Relaxed structures: amorphous SiO2/HfO2 with an oxide layer of 75% Ta and 25% Rb

Each slab has the added oxide between SiO2 below and HfO2 above. Learned potentials melted, quenched and relaxed it. DFT then relaxed only its middle, for up to 12 steps.

A slab (Hf24O112Rb2Si24Ta6), relaxed in r2SCAN:
168
Lattice="10.5 0 0 0 10.5 0 0 0 29" pbc="T T F"
O 4.976 3.59 5.024
O 7.311 4.863 5.076
O 5.118 6.359 5.085
O 6.064 8.851 5.136
O 5.819 0.955 5.226
O 8.697 2.614 5.33
O 8.28 0.032 5.357
O 0.345 1.408 5.403
O 3.318 1.573 5.503
Si 5.746 4.946 5.541
O 3.46 8.271 5.739
Si 4.845 2.131 5.776
O 9.864 5.05 5.834
Si 5.002 7.804 5.814
Si 6.719 10.214 5.761
Si 9.296 1.217 5.906
Si 8.514 4.124 5.888
Si 1.825 1.175 6.08
O 1.703 10.051 6.086
O 1.164 7.209 6.291
Si 2.095 8.552 6.566
Si 0.31 5.913 6.865
O 5.679 4.941 7.173
O 5.481 2.404 7.286
O 1.847 2.175 7.368
O 7.958 3.794 7.385
O 5.318 7.782 7.414
O 6.62 9.999 7.399
O 9.252 0.925 7.536
O 1.253 4.799 7.598
Si 6.4 3.652 7.857
O 9.771 6.56 7.891
O 2.117 8.838 8.165
Si 1.799 3.466 8.347
Si 5.643 9.071 8.348
O 8.858 8.914 8.565
O 4.357 10.012 8.665
Si 9.066 0.019 8.86
Si 9.349 7.454 9.148
Si 2.846 9.776 9.258
O 0.725 2.823 9.449
O 6.253 3.536 9.428
O 2.951 4.047 9.361
O 2.415 0.812 9.522
O 10.431 0.213 9.708
O 8.165 6.433 9.67
O 6.39 8.617 9.69
O 7.908 0.681 9.804
Si 0.996 1.366 10.122
O 10.464 7.71 10.299
O 2.504 9.028 10.639
Si 5.945 3.527 10.994
Si 3.075 4.49 10.951
O 3.557 6.052 11.108
Si 7.855 5.935 11.169
Si 6.469 8.555 11.307
Si 7.609 0.886 11.389
O 4.373 3.566 11.427
O 6.654 4.896 11.494
O 6.559 2.144 11.611
O 1.12 1.419 11.717
O 9.16 5.047 11.66
O 1.717 4.321 11.835
O 7.447 7.366 11.838
Ta 1.138 8.226 11.801
O 4.958 8.288 11.757
O 6.846 10.024 11.883
O 8.889 1.133 12.305
Si 4.014 7.089 12.299
Rb 3.964 0.559 12.623
O 0.612 6.609 12.66
O 0.29 9.568 12.665
Ta 0.058 4.83 12.876
O 2.745 7.872 12.893
Ta 0.081 1.04 13.351
O 4.97 6.311 13.351
O 10.441 2.988 13.595
O 9.489 5.588 14.344
O 8.095 8.175 14.281
O 1.707 0.668 14.351
O 9.538 0.38 14.906
O 2.951 2.745 15.024
O 3.142 5.615 15.027
Si 8.556 6.773 15.004
Rb 7.766 2.965 15.124
Ta 5.165 6.001 15.209
O 7.12 6.005 15.241
Si 2.516 1.281 15.635
Hf 8.303 9.564 15.683
O 6.763 0.301 15.775
O 3.903 0.557 16.036
O 5.111 4.297 16.019
Ta 2.76 4.231 16.187
O 9.347 7.564 16.234
O 4.879 7.459 16.294
O 0.926 4.069 16.361
O 1.432 1.396 16.85
Hf 5.497 0.425 17.28
O 3.53 2.853 17.637
O 6.611 9.024 17.586
O 6.274 2.349 17.694
O 3.458 5.425 17.73
O 9.075 9.68 17.655
O 9.291 2.362 17.828
O 8.833 5.594 17.813
O 1.104 9.333 17.795
Hf 0.016 0.624 18.019
O 0.881 6.008 17.998
Hf 10.282 4.243 18.065
O 6.063 5.906 18.07
Hf 10.418 7.702 18.067
O 4.148 9.34 18.079
Hf 5.178 4.039 18.159
Ta 5.279 7.721 18.23
O 6.653 0.511 19.244
Hf 7.777 2.273 19.295
O 1.363 3.927 19.348
Hf 7.824 9.411 19.342
Hf 2.55 9.457 19.327
Hf 2.69 2.325 19.406
Hf 2.401 5.841 19.384
Hf 7.69 5.78 19.4
O 1.359 0.733 19.498
O 6.678 3.995 19.586
O 1.493 7.706 19.63
O 4.001 7.396 19.705
O 6.646 7.697 19.669
O 9.196 7.66 19.676
O 9.179 0.587 19.799
O 3.874 0.698 19.81
O 3.957 4.055 19.87
O 9.163 4.098 19.854
O 8.043 2.348 21.47
O 2.792 2.352 21.471
O 2.794 5.845 21.466
O 8.042 5.85 21.466
O 2.792 9.361 21.463
O 8.04 9.36 21.462
O 5.318 2.347 21.66
O 0.067 2.35 21.669
O 0.064 5.847 21.663
O 5.316 5.843 21.667
O 5.314 9.346 21.663
O 0.065 9.351 21.66
Hf 4.199 0.597 21.952
Hf 9.449 0.6 21.954
Hf 4.199 4.093 21.957
Hf 9.451 4.096 21.958
Hf 4.205 7.595 21.953
Hf 9.452 7.6 21.95
Hf 1.537 5.847 23.049
Hf 6.787 9.349 23.049
Hf 1.536 9.352 23.047
Hf 1.536 2.348 23.057
Hf 6.782 2.344 23.052
Hf 6.787 5.844 23.051
O 2.825 0.6 23.425
O 8.074 0.596 23.427
O 2.827 4.099 23.429
O 8.075 4.099 23.426
O 2.829 7.601 23.419
O 8.079 7.601 23.419
O 0.383 0.597 23.481
O 5.632 0.597 23.478
O 0.386 4.101 23.484
O 5.635 4.092 23.482
O 0.39 7.6 23.472
O 5.64 7.595 23.478

A slab (Hf24O112Rb2Si24Ta6), relaxed in r2SCAN:
168
Lattice="10.5 0 0 0 10.5 0 0 0 31" pbc="T T F"
O 4.485 0.013 5.388
O 4.401 7.62 5.451
O 4.502 2.638 5.935
O 2.312 8.982 6.028
Si 3.951 9.093 5.987
O 3.802 5.15 6.13
Si 5.057 1.201 6.385
O 6.688 1.162 6.55
Si 4.222 6.594 6.731
O 2.048 3.235 6.762
Si 3.596 3.694 6.779
O 0.42 6.954 7.165
Si 1.615 8.083 7.237
O 8.996 0.065 7.437
O 10.227 4.294 7.388
O 5.656 6.439 7.474
O 4.698 9.013 7.451
O 2.917 7.122 7.646
O 8.428 6.353 7.663
Si 7.608 0.792 7.866
O 4.47 0.941 7.902
Si 0.862 3.185 7.863
Si 9.959 5.845 7.904
O 0.477 1.61 8.046
O 0.916 9.347 8.038
Si 10.395 0.1 8.299
O 4.059 3.789 8.326
Si 6.963 6.134 8.366
Si 5.059 10.08 8.599
O 8.03 2.126 8.738
O 6.933 4.547 8.657
O 6.671 10.283 8.765
O 1.39 3.783 9.289
Si 7.175 3.239 9.547
O 10.173 5.704 9.529
O 6.817 7.017 9.694
O 10.312 0.063 9.934
O 5.754 2.607 9.919
Si 4.267 3.271 9.862
O 4.158 9.894 9.914
O 8.937 8.511 10.125
O 3.39 1.973 10.361
Si 0.61 4.69 10.405
O 1.075 8.24 10.652
Si 7.691 7.769 10.809
Si 10.246 9.199 10.797
O 7.925 3.62 10.904
O 4.139 4.481 10.915
Si 3.776 0.546 11.004
O 10.429 3.619 11.433
O 1.445 5.677 11.403
O 6.638 8.738 11.57
Si 1.837 7.257 11.704
O 3.432 7.21 11.841
O 8.366 6.784 11.875
O 2.519 0.1 11.95
O 5.013 0.475 12.044
Si 8.957 3.43 12.112
O 9.996 9.463 12.381
Hf 4.339 5.518 12.609
O 6.253 5.525 12.762
O 8.685 2.11 12.996
Si 7.776 5.919 13.112
Ta 5.831 9.537 13.054
O 8.798 4.657 13.151
O 1.225 7.683 13.175
Si 2.689 0.175 13.564
Si 0.319 8.958 13.695
O 3.906 3.954 13.757
O 7.238 10.309 13.869
O 5.777 2.03 14.021
O 5.544 8.015 14.125
O 3.859 9.673 14.112
O 3.076 1.62 14.163
O 1.277 10.204 14.171
Rb 1.045 4.89 14.314
Si 4.362 2.615 14.492
O 7.913 6.71 14.47
Ta 7.613 1.692 14.591
O 3.496 6.386 14.575
O 10.016 8.491 14.977
O 7.625 3.388 15.347
Ta 3.969 7.964 15.321
O 9.24 0.982 15.565
O 4.416 2.715 16.119
Hf 8.924 7.217 16.064
O 9.595 5.312 16.182
O 6.887 0.893 16.352
Rb 1.395 1.687 16.369
O 2.301 8.508 16.399
O 4.973 7.793 16.839
O 7.747 8.817 16.76
Hf 8.02 4.468 16.945
Ta 8.412 0.075 17.015
O 7.36 6.295 17.205
Si 4.84 3.108 17.637
O 4.423 4.712 17.713
O 10.448 10.118 17.653
O 10.272 7.375 17.854
O 6.439 3.186 18.035
Ta 1.284 8.669 18.016
Hf 6.392 7.832 18.377
O 9.007 3.807 18.546
O 1.76 4.638 18.458
O 3.966 2.2 18.638
O 8.445 1.011 18.708
O 1.049 1.863 19.028
Ta 3.315 5.543 18.973
O 2.403 7.274 18.97
O 2.459 9.933 19.007
O 8.05 8.802 19.256
Hf 0.313 3.786 19.544
O 4.831 6.873 19.457
O 5.536 9.319 19.505
Hf 10.218 0.354 19.714
Hf 7.577 2.804 19.806
O 7.407 6.418 19.804
Hf 9.352 7.268 19.783
O 0.214 8.848 19.856
Hf 2.854 1.23 20.022
O 10.304 5.517 20.55
O 3.823 4.888 20.644
Hf 3.493 8.362 20.642
O 6.539 1.402 20.722
O 9.502 2.472 20.735
Hf 7.023 9.879 20.808
O 6.514 3.981 20.984
O 1.563 3.39 21.095
Hf 5.88 5.977 21.088
O 9.02 10.236 21.226
O 1.183 0.64 21.301
O 3.976 2.206 21.541
O 3.659 10.223 21.451
O 1.88 8.016 21.636
O 6.718 8.141 21.733
O 9.399 7.503 21.84
O 4.269 7.211 22.148
Hf 0.314 2.275 22.405
Hf 3.09 3.959 22.452
Hf 5.784 2.178 22.581
Hf 10.457 9.225 22.605
Hf 0.049 5.872 22.692
O 6.591 0.194 22.846
O 6.635 5.832 22.886
O 2.046 5.564 22.991
Hf 2.95 0.473 23.226
O 10.139 3.897 23.272
Hf 7.812 7.516 23.307
O 10.098 0.729 23.368
O 2.197 2.401 23.398
O 4.831 4.025 23.5
O 1.664 9.528 23.529
O 7.619 2.604 23.564
O 0.578 7.439 23.777
Hf 2.669 7.597 23.781
O 8.754 9.195 23.924
O 4.666 1.215 24.05
O 8.875 5.938 24.013
Hf 8.387 0.854 24.484
Hf 5.473 5.738 24.523
O 3.786 9.329 24.481
Hf 5.705 9.78 24.463
O 6.271 7.809 24.633
Hf 8.512 3.981 24.698
O 3.719 6.469 25.025
O 6.858 4.739 25.497
O 9.11 2.325 25.603
O 6.945 0.162 25.654

A slab (Hf24O112Rb2Si24Ta6), relaxed in r2SCAN:
168
Lattice="10.5 0 0 0 10.5 0 0 0 30" pbc="T T F"
O 0.985 2.749 5.409
O 1.237 5.369 5.536
O 4.037 5.784 5.607
O 2.121 0.061 5.783
O 10.129 0.573 5.784
O 2.299 7.861 5.761
O 9.185 4.072 5.992
Si 1.067 1.28 6.118
Si 0.334 4.105 6.106
O 6.572 4.59 6.095
Si 2.515 6.272 6.084
O 8.583 8.67 6.088
O 7.373 2.01 6.171
O 6.233 7.219 6.155
Si 5.492 5.781 6.421
Si 7.741 3.559 6.623
O 6.373 9.893 6.628
Si 1.964 9.177 6.658
Si 9.562 9.841 6.697
Si 7.108 8.425 6.787
Si 7.122 0.737 7.186
O 0.416 9.106 7.208
O 8.574 0.166 7.713
O 1.441 1.63 7.687
O 0.587 4.054 7.707
O 2.531 6.176 7.701
O 5.068 5.57 7.981
O 2.905 9.26 7.984
O 7.752 3.458 8.278
O 3.155 3.699 8.252
O 7.347 8.009 8.347
O 6.284 1.317 8.443
Si 1.657 3.068 8.424
Si 3.575 5.255 8.536
Si 6.977 2.498 9.354
Si 2.523 9.215 9.525
Si 7.588 8.078 9.925
O 1.323 8.18 9.856
O 1.294 3.083 9.992
O 2.071 0.182 10.094
O 5.766 3.236 10.139
O 3.474 5.682 10.074
O 9.195 8.185 10.131
O 3.827 8.756 10.375
O 8.021 1.965 10.505
O 6.84 9.419 10.475
O 6.981 6.871 10.841
Si 0.091 8.226 10.915
Si 1.518 0.217 11.62
Si 1.241 3.356 11.581
Si 5.443 3.262 11.733
Si 3.519 5.523 11.677
O 0.262 9.685 11.683
O 0.271 6.918 11.852
O 10.414 4.18 12.033
Si 3.794 8.627 11.983
Si 7.853 1.845 12.14
O 4.459 2.029 12.146
O 2.375 4.424 12.068
O 4.854 4.716 12.112
Si 6.703 9.535 12.084
O 1.374 1.763 12.153
O 3.424 7.061 12.313
O 6.961 0.537 12.498
O 6.859 3.092 12.54
Si 7.251 6.847 12.502
O 2.78 9.948 12.477
O 5.154 9.254 12.613
Si 10.11 5.671 12.681
O 8.521 5.848 12.658
O 7.729 8.465 12.74
O 9.157 1.685 13.039
O 6.143 6.599 13.553
Ta 3.997 1.049 13.789
O 0.105 5.785 14.215
O 3.01 2.372 14.502
O 0.387 10.084 14.456
O 5.553 1.359 14.716
Hf 9.767 1.255 14.894
O 9.988 3.215 15.139
Rb 6.194 4.541 15.106
O 3.33 10.268 15.053
O 2.296 4.708 15.593
O 2.019 7.945 15.633
O 8.147 0.453 15.718
Rb 7.783 7.993 15.822
Ta 1.618 9.777 15.808
Ta 10.324 4.904 15.905
O 1.159 1.252 16.195
Hf 2.43 2.865 16.422
O 8.705 5.406 16.393
Hf 6.428 1.092 16.462
Hf 2.687 6.327 16.627
O 4.418 7.385 16.595
O 7.45 2.723 16.873
O 4.386 2.705 17.05
O 0.209 9.22 17.152
O 0.716 3.688 17.324
O 0.727 6.347 17.276
O 5.742 9.83 17.314
O 2.806 9.878 17.899
Ta 4.509 8.605 18.002
O 3.237 4.744 18.238
Ta 0.667 8.025 18.479
O 2.633 7.352 18.593
O 6.002 1.576 18.66
O 9.451 1.585 18.675
O 2.45 2.148 18.693
Hf 7.724 2.851 18.77
O 5.761 7.444 18.828
O 9.47 7.428 18.864
Ta 4.385 3.117 18.986
O 6.146 4.19 19.004
Hf 0.465 2.982 19.125
O 9.137 4.173 19.266
O 0.751 9.657 19.749
Hf 2.579 0.327 19.759
O 4.37 9.693 19.872
O 7.798 9.732 19.924
Hf 9.494 0.228 20.147
Hf 2.621 5.748 20.06
Hf 5.867 5.928 20.109
Hf 6.114 0.214 20.169
O 0.936 4.551 20.213
Hf 9.617 5.886 20.154
O 4.228 1.712 20.463
O 4.163 4.379 20.453
O 0.864 7.017 20.523
O 0.766 1.557 20.6
O 7.724 1.728 20.616
O 7.735 6.495 20.635
O 4.19 6.908 20.702
O 2.505 0.472 22.237
O 6.014 0.475 22.235
O 9.515 0.475 22.231
O 2.503 5.724 22.239
O 6.012 5.729 22.235
O 9.51 5.728 22.241
O 2.508 2.996 22.437
O 6.011 3 22.427
O 9.509 3.002 22.429
O 2.518 8.249 22.434
O 9.52 8.25 22.434
O 6.017 8.252 22.426
Hf 0.757 1.882 22.72
Hf 4.261 1.884 22.723
Hf 7.762 1.884 22.716
Hf 0.767 7.132 22.727
Hf 4.267 7.135 22.721
Hf 7.767 7.135 22.721
Hf 2.509 4.467 23.822
Hf 6.012 4.469 23.816
Hf 9.509 4.468 23.822
Hf 2.518 9.717 23.823
Hf 6.02 9.717 23.817
Hf 9.52 9.72 23.818
O 0.761 0.506 24.192
O 4.263 0.508 24.191
O 7.771 0.508 24.186
O 0.755 3.315 24.249
O 4.263 3.319 24.247
O 7.759 3.318 24.245
O 0.761 5.757 24.199
O 4.259 5.759 24.189
O 7.758 5.76 24.194
O 4.273 8.567 24.249
O 7.766 8.568 24.247
O 0.771 8.565 24.255

A slab (Hf24O112Rb2Si24Ta6), relaxed in r2SCAN:
168
Lattice="10.5 0 0 0 10.5 0 0 0 30" pbc="T T F"
O 5.09 1.649 5.38
O 2.459 2.173 5.395
O 3.092 10.142 5.362
O 7.808 2.2 5.644
O 2.63 7.328 5.669
Si 3.602 1.123 5.865
O 6.095 4.151 5.906
O 10.441 2.784 5.96
O 9.418 0.23 6.123
Si 6.279 2.517 6.096
O 2.141 4.635 6.053
O 0.182 6.115 6.115
Si 3.26 8.761 6.212
Si 1.507 3.139 6.292
Si 9.194 1.832 6.421
Si 1.749 6.162 6.445
O 4.846 8.746 6.436
O 8.343 5.433 6.552
O 9.32 8.074 6.679
Si 6.777 5.261 6.897
O 6.265 6.781 6.852
O 7.219 9.412 6.974
Si 9.443 6.507 7.051
Si 8.832 9.543 7.075
Si 6.088 8.315 7.342
O 3.617 1.126 7.496
O 6.202 2.205 7.695
O 2.619 8.9 7.69
O 1.699 2.822 7.887
O 8.988 1.961 8.046
O 1.749 6.509 8.053
O 6.53 4.688 8.396
Si 3.077 2.262 8.523
O 4.138 3.494 8.623
O 9.324 9.931 8.574
O 9.465 6.393 8.682
Si 5.746 3.326 8.773
Si 2.61 7.685 8.765
O 5.972 8.357 8.975
O 3.969 6.852 9.078
Si 9.275 0.887 9.243
O 0.189 1.084 9.995
O 2.764 1.699 9.996
Si 4.989 7.686 10.062
O 1.823 8.213 10.068
O 8.031 0.933 10.248
O 6.272 2.893 10.261
Si 9.317 6.281 10.263
O 7.918 5.557 10.616
Si 1.502 1.244 10.907
O 10.452 5.265 10.851
O 4.148 8.814 10.913
Si 7.447 2.158 11.14
O 5.697 6.698 11.071
O 9.345 7.706 11.081
O 8.818 3.054 11.421
Si 2.565 8.871 11.357
O 1.99 10.37 11.626
Si 6.872 5.884 11.795
O 1.134 2.412 12.003
Ta 10.361 3.879 12.14
O 6.91 1.508 12.506
Si 8.905 7.928 12.65
O 2.259 7.96 12.646
O 6.403 4.675 12.734
O 7.733 6.809 12.886
O 1.483 5.089 12.986
O 8.205 9.362 13
O 10.196 7.632 13.591
O 9.556 4.319 13.706
Ta 1.431 6.693 13.841
O 5.255 6.952 13.766
Ta 7.375 0.296 13.993
O 8.843 1.455 14.368
Rb 3.305 3.017 14.428
O 5.511 0.627 14.587
Hf 6.442 5.504 14.597
O 2.947 6.798 14.982
Si 4.454 7.418 15.084
O 4.327 8.971 15.347
O 8.204 5.681 15.48
O 0.593 6.014 15.542
O 0.091 2.932 15.635
Ta 9.792 4.727 15.729
O 7.649 10.111 15.726
Si 9.622 1.639 15.805
O 5.55 4.224 15.802
Si 4.613 10.485 15.817
O 3.141 0.641 16.075
O 0.086 0.405 16.219
O 5.459 6.656 16.153
Rb 9.599 8.136 16.616
O 8.51 1.931 16.965
O 5.38 0.079 17.207
Hf 1.649 0.438 17.402
O 3.438 3.891 17.383
Ta 4.856 5.124 17.441
O 9.449 4.488 17.531
Hf 7.282 0.347 17.648
O 3.728 6.628 17.806
O 1.264 9.362 18.408
O 6.517 4.995 18.511
O 8.494 9.577 18.471
O 1.496 1.862 18.77
O 6.913 1.903 18.922
Hf 8.23 3.571 18.862
Hf 2.79 3.453 19.296
O 1.52 5.372 19.319
O 6.21 9.13 19.471
O 4.313 4.92 19.652
Hf 3.179 6.634 19.685
O 4.224 2.302 19.786
O 9.477 2.587 19.939
O 3.311 8.707 19.883
O 8.725 5.159 20.095
O 9.955 7.674 20.237
Hf 1.118 9.043 20.426
Hf 8.309 9.076 20.354
Hf 6.329 5.564 20.568
Hf 0.054 5.789 20.62
O 9.987 10.311 20.596
Hf 0.492 1.667 20.695
Hf 5.861 1.724 20.669
Ta 4.978 8.977 20.805
O 4.792 6.957 20.935
O 6.789 3.62 21.029
O 1.697 3.416 21.064
O 7.346 7.265 21.132
O 1.914 0.218 21.157
O 7.314 0.175 21.192
O 1.743 7.14 21.15
O 4.623 0.207 21.268
O 0.643 1.91 22.754
O 5.893 1.904 22.766
O 0.639 5.405 22.755
O 5.888 5.399 22.768
O 0.641 8.907 22.756
O 5.89 8.895 22.767
O 3.172 1.904 22.95
O 8.421 1.902 22.96
O 3.168 5.408 22.952
O 8.415 5.399 22.968
O 3.17 8.907 22.952
O 8.419 8.902 22.963
Hf 2.055 0.156 23.236
Hf 7.307 0.152 23.25
Hf 2.055 3.655 23.233
Hf 2.054 7.157 23.236
Hf 7.304 3.65 23.255
Hf 7.304 7.151 23.254
Hf 4.639 1.903 24.347
Hf 9.896 1.903 24.345
Hf 4.637 5.404 24.348
Hf 9.896 5.401 24.346
Hf 4.637 8.903 24.348
Hf 9.894 8.903 24.346
O 0.689 0.158 24.711
O 5.934 0.152 24.717
O 5.934 3.65 24.727
O 0.691 3.656 24.712
O 5.935 7.148 24.727
O 0.69 7.154 24.713
O 3.491 0.154 24.77
O 8.748 0.154 24.776
O 8.749 3.65 24.78
O 3.492 3.655 24.763
O 3.492 7.157 24.767
O 8.75 7.154 24.776

A slab (Hf24O112Rb2Si24Ta6), relaxed in r2SCAN:
168
Lattice="10.5 0 0 0 10.5 0 0 0 30" pbc="T T F"
O 4.387 8.602 5.411
O 2.157 7.042 5.551
O 7.006 9.18 5.576
O 1.742 9.541 5.629
O 4.971 0.527 5.821
O 9.665 8.575 5.838
Si 2.89 8.423 5.986
Si 5.517 9.542 6.127
O 10.315 5.756 6.23
O 5.868 2.868 6.265
O 2.182 4.626 6.29
O 7.888 6.806 6.334
O 10.125 0.453 6.358
O 8.047 4.34 6.435
Si 8.16 8.385 6.409
Si 0.329 9.527 6.448
Si 1.388 6 6.528
O 3.144 2.26 6.573
Si 4.702 1.822 6.732
O 0.4 2.81 6.749
Si 8.85 5.644 6.899
Si 1.938 3.24 7.053
Si 7.188 3.207 7.157
Si 9.874 1.693 7.33
O 8.286 2.009 7.313
O 3.113 8.473 7.603
O 5.635 9.435 7.741
O 8.072 8.752 8.004
O 0.643 9.047 7.986
O 1.496 6.551 8.059
O 4.987 1.571 8.325
O 8.966 5.626 8.522
Si 1.843 8.073 8.527
O 1.97 3.516 8.638
O 6.578 3.609 8.627
O 10.328 1.296 8.815
Si 6.776 9.222 8.867
Si 5.501 2.659 9.419
O 7.293 10.498 9.717
Si 9.628 6.09 9.913
Si 2.594 2.922 10.031
O 4.16 3.366 9.96
O 2.337 8.185 10.019
O 6.103 8.213 9.978
O 2.004 1.407 10.148
O 0.484 5.262 10.177
O 10.05 7.649 10.16
Si 0.407 1.106 10.309
O 6.147 2.04 10.747
O 0.053 10.118 10.815
Si 6.834 0.642 11.149
O 8.601 5.697 11.108
O 10.231 2.112 11.396
O 2.095 3.665 11.374
Si 10.354 8.659 11.419
Si 1.302 5.024 11.546
Si 2.578 7.731 11.539
Si 5.653 8.475 11.533
O 2.468 6.135 11.787
O 4.105 8.107 11.899
O 5.889 10.036 11.857
O 8.04 0.97 12.134
O 1.241 8.332 12.268
O 6.599 7.513 12.447
O 9.126 8.477 12.443
O 3.545 1.384 12.517
Si 9.058 5.064 12.532
Si 9.109 2.087 12.594
O 8.442 3.593 12.622
O 0.18 5.055 12.717
Rb 4.945 4.826 13.062
Si 7.982 7.702 13.307
O 8.537 6.145 13.662
O 9.62 1.758 14.063
Ta 3.865 1.641 14.224
O 5.659 2.269 14.326
O 7.707 8.466 14.641
O 2.816 3.247 14.696
O 3.333 0.144 15.23
Rb 0.955 9.211 15.379
O 8.063 3.903 15.61
O 0.109 3.923 15.765
Ta 9.587 2.35 15.947
O 5.762 9.907 15.874
Hf 9.377 5.526 16.04
Hf 6.357 2.978 16.146
O 4.954 4.461 16.075
O 4.972 7.193 16.215
Ta 6.479 8.233 16.214
O 0.434 1.19 16.421
O 7.855 1.496 16.549
Ta 3.227 3.776 16.484
O 7.775 6.638 16.5
O 0.392 6.711 16.465
O 4.393 2.142 16.704
Hf 4.289 0.134 17.102
O 2.761 5.465 17.166
O 2.455 0.108 18.046
O 2.227 2.899 17.973
O 6.917 8.476 18.034
O 9.527 2.682 18.075
O 9.414 5.33 18.075
Hf 4.151 6.768 18.138
O 4.411 8.894 18.145
O 6.567 3.096 18.207
O 6.001 0.529 18.338
O 2.251 7.713 18.275
O 9.601 7.887 18.333
O 9.412 0.231 18.391
Ta 0.66 6.707 18.44
Hf 0.797 1.215 18.476
O 5.976 5.892 18.533
Ta 7.742 1.295 18.637
Hf 7.824 6.622 18.66
O 0.9 5.083 19.526
O 3.941 5.131 19.494
Hf 9.53 3.918 19.716
Hf 2.714 9.259 19.738
Hf 2.585 3.737 19.814
Hf 5.858 4.181 19.765
Hf 9.496 9.246 19.84
Hf 5.841 9.358 19.778
O 0.837 10.252 19.93
O 7.828 5.014 20.02
O 7.681 10.376 20.039
O 8.004 2.44 20.197
O 0.752 2.532 20.165
O 4.326 2.763 20.218
O 0.651 7.683 20.215
O 4.314 7.71 20.189
O 7.824 7.817 20.285
O 4.228 10.38 20.268
O 2.533 3.683 21.88
O 6.035 3.68 21.879
O 9.533 3.683 21.878
O 2.54 8.929 21.875
O 6.035 8.932 21.877
O 9.541 8.934 21.874
O 2.536 1.155 22.065
O 6.032 1.155 22.07
O 9.534 1.157 22.072
O 2.534 6.404 22.075
O 6.038 6.402 22.067
O 9.53 6.406 22.073
Hf 0.785 2.272 22.358
Hf 4.283 2.274 22.36
Hf 7.782 2.272 22.36
Hf 0.783 7.52 22.358
Hf 4.287 7.52 22.359
Hf 7.783 7.522 22.358
Hf 2.531 4.934 23.465
Hf 6.034 4.936 23.462
Hf 9.529 4.935 23.463
Hf 2.537 10.184 23.456
Hf 6.033 10.187 23.461
Hf 9.536 10.185 23.458
O 0.781 3.639 23.834
O 4.281 3.642 23.835
O 7.782 3.642 23.834
O 0.788 8.889 23.829
O 4.288 8.892 23.831
O 7.788 8.895 23.826
O 0.788 0.831 23.881
O 4.282 0.835 23.888
O 7.782 0.835 23.887
O 0.778 6.081 23.887
O 4.287 6.083 23.886
O 7.78 6.087 23.893
